Relaxed structures from a DFT study of one Ir atom on free-standing graphene with a six-atom hole (one ring) whose 6 rim atoms each carry one F

They can include metastable forms and reference structures, such as a clean host or a free molecule. Learned potentials proposed many of the starting structures, and made any amorphous part.

A slab (C66F6Ir, net moment 3 μB), relaxed in r2SCAN+rVV10:
73
Lattice="14.7285 0 0 -7.3642 12.7552 0 0 0 14" pbc="T T F"
F 13.254 0.805 5.645
F 1.474 0.854 5.576
F 7.312 11.077 5.687
C 2.536 1.462 6.107
C 12.2 1.453 6.142
C -2.451 7.081 6.147
C -1.221 7.794 6.122
C -1.218 9.209 6.12
C -2.447 9.918 6.139
C -1.219 4.963 6.199
C 1.229 4.965 6.23
C -2.454 5.668 6.201
C 0.004 5.671 6.185
C 0.006 7.091 6.154
C -3.678 7.788 6.188
C 1.228 7.797 6.202
C -3.669 9.208 6.173
C 1.222 9.212 6.226
C 7.362 9.832 6.156
C 0 9.92 6.151
C -2.447 11.331 6.171
C -0.003 11.344 6.166
C -1.223 12.05 6.192
C 1.217 12.059 6.223
C 3.693 0.715 6.301
C 6.14 0.709 6.321
C 8.582 0.715 6.317
C 11.028 0.712 6.337
C 2.468 2.837 6.326
C 12.269 2.828 6.317
C -1.219 3.553 6.343
C 11.051 4.96 6.321
C 2.462 5.666 6.268
C 2.46 7.079 6.26
C 9.83 7.082 6.313
C 8.6 9.201 6.305
C -4.888 9.914 6.323
C 2.441 11.358 6.308
C -3.666 12.036 6.316
C 4.916 1.423 6.376
C 7.358 1.421 6.353
C 9.804 1.427 6.357
C 4.916 2.836 6.405
C 7.364 2.839 6.398
C 9.816 2.839 6.371
C 3.691 3.542 6.405
C 6.143 3.546 6.416
C 8.588 3.547 6.391
C 11.041 3.542 6.372
C 1.229 3.557 6.358
C 3.685 4.961 6.384
C 6.144 4.957 6.431
C 8.594 4.958 6.398
C 4.912 5.664 6.421
C 7.369 5.66 6.415
C 9.826 5.668 6.353
C 4.909 7.075 6.423
C 7.371 7.077 6.403
C 3.681 7.768 6.358
C 6.15 7.777 6.439
C 8.598 7.788 6.365
C 6.164 9.188 6.397
C 2.438 9.927 6.351
C 3.666 9.198 6.454
C 3.641 12.062 6.484
C 0.003 2.942 6.607
C 4.929 9.897 6.594
C -4.803 11.283 6.583
C 4.736 11.274 7.03
F 0.007 1.763 7.228
F -5.813 11.873 7.223
F 5.817 11.953 7.471
Ir 4.021 9.964 8.424

A slab (C66F6Ir, net moment 3 μB), relaxed in r2SCAN+rVV10:
73
Lattice="14.7285 0 0 -7.3642 12.7552 0 0 0 14" pbc="T T F"
F 1.509 0.892 5.532
F 13.216 0.888 5.544
F 7.357 11.009 5.673
C 2.546 1.503 6.104
C 12.18 1.501 6.116
C 3.699 0.757 6.345
C 2.467 2.875 6.335
C 12.26 2.874 6.343
C -1.228 5.007 6.291
C 1.226 5.008 6.287
C -2.461 5.71 6.35
C -0.001 5.713 6.277
C 2.459 5.71 6.346
C -2.461 7.127 6.348
C -0.002 7.131 6.27
C 2.458 7.127 6.348
C -1.227 7.835 6.286
C 1.224 7.835 6.287
C -1.223 9.248 6.284
C 1.221 9.248 6.287
C -2.45 9.957 6.35
C -0.001 9.957 6.26
C -2.444 11.371 6.332
C -0.001 11.379 6.282
C 2.442 11.371 6.341
C -1.221 12.089 6.319
C 1.218 12.088 6.324
C 6.143 0.746 6.424
C 8.584 0.745 6.429
C 11.027 0.756 6.358
C 4.918 1.463 6.445
C -1.227 3.592 6.372
C 1.226 3.593 6.368
C 2.447 9.957 6.357
C -3.659 12.082 6.431
C 3.656 12.081 6.445
C 7.363 1.455 6.465
C 9.808 1.463 6.454
C 4.914 2.876 6.474
C 7.363 2.875 6.513
C 9.812 2.876 6.481
C 3.689 3.581 6.456
C 6.141 3.583 6.518
C 8.585 3.584 6.522
C 11.037 3.58 6.462
C 3.681 5.001 6.461
C 11.045 5.001 6.465
C 4.905 5.702 6.536
C 9.821 5.702 6.54
C -3.681 7.831 6.456
C 3.678 7.83 6.458
C -3.671 9.254 6.462
C 3.668 9.253 6.469
C 7.361 9.951 6.512
C 0 2.97 6.592
C 6.137 4.995 6.555
C 8.589 4.995 6.558
C 7.363 5.701 6.577
C 4.905 7.118 6.57
C 7.362 7.114 6.634
C 9.821 7.119 6.572
C 6.128 7.809 6.679
C 8.597 7.811 6.678
C -4.875 9.968 6.665
C 4.871 9.966 6.678
C 6.131 9.248 6.797
C 8.595 9.25 6.787
C 4.794 11.349 6.774
C -4.797 11.351 6.759
F 0.002 1.763 7.158
F -5.818 12.027 7.29
F 5.815 12.023 7.308
Ir 7.367 9.75 8.468

A slab (C66F6Ir, net moment 3 μB), relaxed in r2SCAN+rVV10:
73
Lattice="14.7285 0 0 -7.3642 12.7552 0 0 0 14" pbc="T T F"
F 7.248 10.85 5.103
F 13.272 0.894 5.515
F 1.441 0.805 5.857
C 12.205 1.47 6.066
C -2.428 7.062 6.138
C -1.204 7.783 6.108
C -3.624 9.163 6.11
C -1.202 9.2 6.097
C -4.842 9.864 6.124
C -2.428 9.904 6.11
C 0.019 9.913 6.118
C -1.208 4.958 6.231
C -2.44 5.653 6.21
C 0.019 5.665 6.226
C 0.022 7.081 6.157
C -3.651 7.759 6.159
C 1.245 7.787 6.175
C 1.24 9.204 6.154
C 8.633 9.19 6.2
C 2.465 9.914 6.208
C 7.409 9.973 6.167
C -2.455 11.329 6.166
C 0.007 11.334 6.165
C 2.455 11.328 6.199
C -1.224 12.042 6.215
C 1.23 12.042 6.212
C 8.597 0.704 6.337
C 11.05 0.718 6.264
C 2.53 1.451 6.275
C 12.271 2.841 6.309
C 1.239 4.958 6.305
C 11.061 4.956 6.331
C 2.472 5.665 6.324
C 2.472 7.077 6.256
C 9.842 7.068 6.287
C 3.7 7.789 6.315
C 8.615 7.77 6.336
C 3.689 9.205 6.288
C -3.689 12.031 6.299
C 3.681 12.038 6.301
C 3.7 0.702 6.377
C 6.148 0.699 6.36
C 4.925 1.412 6.439
C 7.375 1.41 6.394
C 9.823 1.42 6.367
C 7.374 2.832 6.45
C 9.822 2.833 6.394
C 8.596 3.541 6.429
C 11.048 3.541 6.38
C -1.218 3.555 6.378
C 8.603 4.957 6.425
C 7.38 5.669 6.45
C 9.835 5.658 6.356
C 4.927 7.095 6.426
C 7.39 7.086 6.415
C 6.161 7.821 6.439
C 6.155 9.227 6.412
C 4.912 9.912 6.419
C -4.846 11.233 6.434
C 2.469 2.828 6.463
C 4.923 2.831 6.487
C 1.228 3.549 6.476
C 3.701 3.54 6.502
C 6.151 3.545 6.483
C 3.7 4.963 6.453
C 6.153 4.959 6.487
C 4.925 5.675 6.468
C 4.819 11.301 6.566
C -0.008 2.942 6.695
F 5.869 11.933 7.092
F -0.063 1.777 7.331
Ir -6.275 10.894 7.653
F -6.673 12.252 8.897

A slab (C66F6Ir, net moment 3 μB), relaxed in r2SCAN+rVV10:
73
Lattice="14.7285 0 0 -7.3642 12.7552 0 0 0 14" pbc="T T F"
F 7.429 11.663 5.147
F 13.227 0.878 6.107
F 1.421 0.949 6.187
C 2.55 1.496 6.721
C 12.181 1.461 6.698
C 3.672 0.688 6.823
C -1.208 7.773 6.843
C -1.212 9.189 6.817
C -2.443 9.888 6.818
C 0.01 9.9 6.822
C -4.942 11.229 6.822
C -2.487 11.309 6.813
C -3.741 11.999 6.779
C 11.029 0.708 6.918
C -1.207 4.949 6.899
C 1.243 4.965 6.941
C -2.441 5.64 6.927
C 0.017 5.662 6.897
C -2.43 7.048 6.894
C 0.02 7.078 6.863
C 2.48 7.082 6.949
C -3.654 7.739 6.948
C 1.247 7.785 6.878
C -3.644 9.15 6.883
C 1.239 9.198 6.861
C -4.861 9.827 6.924
C 2.469 9.907 6.913
C -0.015 11.321 6.85
C 2.439 11.318 6.89
C -1.25 12.023 6.87
C 1.21 12.03 6.893
C 6.125 0.682 6.979
C 8.577 0.688 7.008
C 4.9 1.395 6.994
C 7.353 1.392 7.049
C 9.805 1.405 7.037
C 2.478 2.846 7.003
C 12.267 2.823 6.955
C -1.217 3.541 7
C 11.063 4.933 7.049
C 2.479 5.669 6.982
C 3.71 7.791 7.026
C 3.704 9.209 7.01
Ir 7.942 11.752 7.003
C 3.658 12.032 6.979
C 4.912 2.815 7.087
C 7.361 2.813 7.119
C 9.814 2.816 7.078
C 3.705 3.545 7.102
C 6.142 3.525 7.142
C 8.587 3.521 7.126
C 11.044 3.519 7.066
C 1.234 3.555 7.053
C 3.703 4.966 7.103
C 9.838 5.628 7.099
C 9.852 7.033 7.059
C 4.939 7.094 7.138
C 8.625 7.731 7.132
C 8.648 9.124 7.094
C 6.147 4.941 7.184
C 8.599 4.932 7.154
C 7.374 5.644 7.19
C 4.929 5.671 7.155
C 7.385 7.06 7.196
C 6.176 7.808 7.2
C 6.205 9.24 7.231
C 4.931 9.92 7.179
C 7.473 9.896 7.192
C 0.005 2.934 7.263
C 4.791 11.298 7.268
F 5.826 12.008 7.797
F -0.02 1.738 7.857
F -6.455 12.174 8.854
